Relaxed structures: Fm-3m Ir2P(100) on Fm-3m Pt(100)

1 cell of Ir2P(100) on 2 of Pt(100), with [01-1] along [001]; the film is strained by +0.6% and +0.6% in the plane and −0.1% along its normal. The learned potential PET-MAD placed the film on the substrate, for up to three pairs of terminations. DFT then relaxed up to 6 Å on each side of the interface, with the rest of the substrate held and the rest of the film rigid, and the same atoms of each slab alone.

The interface (10 Ir, 5 P and 12 Pt atoms), relaxed in r2SCAN+rVV10:
27
Lattice="2.7828 2.7828 0 -2.7828 2.7828 0 0 0 38.4" pbc="T T F"
Pt -1.391 1.393 7.236
Pt 1.392 1.393 7.236
Pt 0 2.783 9.148
Pt 2.782 2.782 9.148
Pt 1.39 1.391 11.109
Pt 1.39 4.174 11.109
Pt 0 0.001 13.037
Pt 0 2.783 13.054
Pt -1.39 1.392 15.012
Pt -1.39 4.175 15.012
Pt -2.78 2.784 16.979
Pt 0.003 2.784 16.977
Ir -1.388 1.392 18.907
Ir -1.388 4.176 18.907
P -2.779 2.783 20.318
Ir -1.387 1.391 21.642
Ir -1.387 4.174 21.642
P 0.006 2.782 23.032
Ir -1.385 1.391 24.386
Ir -1.385 4.173 24.386
P -2.776 2.782 25.768
Ir -1.384 1.389 27.135
Ir -1.384 4.171 27.135
P 0.008 2.781 28.51
Ir -1.384 1.387 29.894
Ir -1.383 4.17 29.894
P -2.775 2.778 31.125

The strained slab of Fm-3m Ir2P(100) alone (10 Ir and 5 P atoms), relaxed in r2SCAN+rVV10:
15
Lattice="2.7828 2.7828 0 -2.7828 2.7828 0 0 0 25.6" pbc="T T F"
Ir -1.371 1.397 6.714
Ir -1.375 4.172 6.714
P -2.769 2.782 7.991
Ir -1.379 1.391 9.395
Ir -1.379 4.174 9.395
P 0.011 2.782 10.784
Ir -1.381 1.39 12.133
Ir -1.381 4.173 12.133
P -2.772 2.781 13.515
Ir -1.38 1.388 14.882
Ir -1.38 4.171 14.882
P 0.012 2.78 16.257
Ir -1.379 1.386 17.641
Ir -1.378 4.169 17.641
P -2.771 2.777 18.872
